Relaxed structures: Ag5FCl4

Biaxial strain was applied to Ag5FCl4 in the (001) plane. Positive strain is tensile. Indices refer to the conventional cell of the ordered crystal (I4/mmm). The atoms and the rest of the lattice relaxed, so that the only stress is the imposed one.

Ag5FCl4 (I4/mmm), -1.2% biaxial strain in the (001) plane, relaxed in r2SCAN (VASP):
{"group": "I4/mmm", "cell": {"a": 8.889, "c": 5.328}, "sites": [["Ag", "2a", 0, 0, 0], ["Ag", "8j", 0, 0.2708, 0.5], ["Cl", "8i", 0, 0.2943, 0], ["F", "2b", 0, 0, 0.5]]}

Ag5FCl4 (I4/mmm), -1.2% biaxial strain in the (001) plane, relaxed in PBEsol (VASP):
{"group": "I4/mmm", "cell": {"a": 8.753, "c": 5.252}, "sites": [["Ag", "2a", 0, 0, 0], ["Ag", "8j", 0, 0.273, 0.5], ["Cl", "8i", 0, 0.2944, 0], ["F", "2b", 0, 0, 0.5]]}

Ag5FCl4 (I4/mmm), +1.2% biaxial strain in the (001) plane, relaxed in r2SCAN (VASP):
{"group": "I4/mmm", "cell": {"a": 9.105, "c": 5.208}, "sites": [["Ag", "2a", 0, 0, 0], ["Ag", "8j", 0, 0.2702, 0.5], ["Cl", "8i", 0, 0.2925, 0], ["F", "2b", 0, 0, 0.5]]}

Ag5FCl4 (I4/mmm), +1.2% biaxial strain in the (001) plane, relaxed in PBEsol (VASP):
{"group": "I4/mmm", "cell": {"a": 8.965, "c": 5.133}, "sites": [["Ag", "2a", 0, 0, 0], ["Ag", "8j", 0, 0.2728, 0.5], ["Cl", "8i", 0, 0.2925, 0], ["F", "2b", 0, 0, 0.5]]}

Ag5FCl4 (I4/mmm), +2.4% biaxial strain in the (001) plane, relaxed in r2SCAN (VASP):
{"group": "I4/mmm", "cell": {"a": 9.213, "c": 5.156}, "sites": [["Ag", "2a", 0, 0, 0], ["Ag", "8j", 0, 0.2696, 0.5], ["Cl", "8i", 0, 0.2916, 0], ["F", "2b", 0, 0, 0.5]]}

Ag5FCl4 (I4/mmm), +2.4% biaxial strain in the (001) plane, relaxed in PBEsol (VASP):
{"group": "I4/mmm", "cell": {"a": 9.072, "c": 5.08}, "sites": [["Ag", "2a", 0, 0, 0], ["Ag", "8j", 0, 0.2725, 0.5], ["Cl", "8i", 0, 0.2916, 0], ["F", "2b", 0, 0, 0.5]]}

Ag5FCl4 (I4/mmm), +2.4% biaxial strain in the (001) plane, other dimensions held, relaxed in r2SCAN (VASP):
{"group": "I4/mmm", "cell": {"a": 9.213, "c": 5.265}, "sites": [["Ag", "2a", 0, 0, 0], ["Ag", "8j", 0, 0.2708, 0.5], ["Cl", "8i", 0, 0.2921, 0], ["F", "2b", 0, 0, 0.5]]}

Ag5FCl4 (I4/mmm), +2.4% biaxial strain in the (001) plane, other dimensions held, relaxed in PBEsol (VASP):
{"group": "I4/mmm", "cell": {"a": 9.072, "c": 5.19}, "sites": [["Ag", "2a", 0, 0, 0], ["Ag", "8j", 0, 0.2738, 0.5], ["Cl", "8i", 0, 0.2921, 0], ["F", "2b", 0, 0, 0.5]]}
